Relaxed surfaces of Gd2IrO6 (P321)

Miller indices refer to the conventional cell with roughly a = 9.2 Å, c = 5.2 Å. A slab's termination, or an adsorbate's site, needn't be the most stable one. Unless it was free, the lattice is the bulk crystal's, which may come from another functional.

A (10-10) slab with O2H added as an adsorbate (Gd12HIr6O38, net moment 1 μB), relaxed in r2SCAN with the first 18 atoms held:
57
Lattice="9.0686 0 0 0 10.552 0 0 0 22.711" pbc="T T F"
O 1.402 3.211 6.505
O 1.403 8.486 6.504
O 4.622 3.932 6.574
O 4.623 9.207 6.574
O 7.78 3.488 6.673
O 7.781 8.767 6.672
Gd 6.247 5.071 7.178
Gd 6.246 10.348 7.177
Ir 0.069 2.574 7.563
Ir 0.069 7.85 7.563
Gd 3.341 2.784 7.784
Gd 3.341 8.059 7.784
O 7.794 1.343 8.332
O 1.406 1.411 8.322
O 7.793 6.62 8.331
O 1.406 6.687 8.321
O 4.75 1.148 8.554
O 4.75 6.424 8.555
O 8.973 8.961 9.044
O 8.978 3.61 9.107
O 5.793 4.197 9.19
O 5.82 9.49 9.239
O 3.058 4.27 9.41
O 3.037 9.542 9.373
Gd 7.031 2.598 9.988
Ir 4.477 0.006 10.128
Ir 4.501 5.313 10.12
Gd 1.064 5.362 10.133
Gd 7.138 7.89 10.102
Gd 1.06 0.013 10.169
O 3.024 1.104 10.783
O 3.096 6.39 10.846
O 5.815 6.384 11.03
O 5.697 1.218 11.1
O 9.025 6.961 11.158
O 8.604 1.431 11.439
O 8.001 4.068 11.633
O 4.734 4.163 11.672
O 7.8 9.311 11.717
O 4.6 9.473 11.663
O 1.442 9.175 11.92
O 1.568 3.97 12.075
Gd 3.701 2.333 12.499
Ir 0.149 2.892 12.498
Gd 3.311 7.793 12.591
Ir 0.009 8.129 12.697
Gd 6.775 0.466 12.971
Gd 6.243 5.507 13.03
O 1.579 1.845 13.423
O 7.648 7.188 13.422
O 1.315 7.211 13.604
O 4.629 6.559 13.698
O 5.057 1.382 13.759
O 7.976 2.353 13.753
H 1.25 1.126 14
O 8.901 9.587 14.096
O 0.942 10.047 14.607
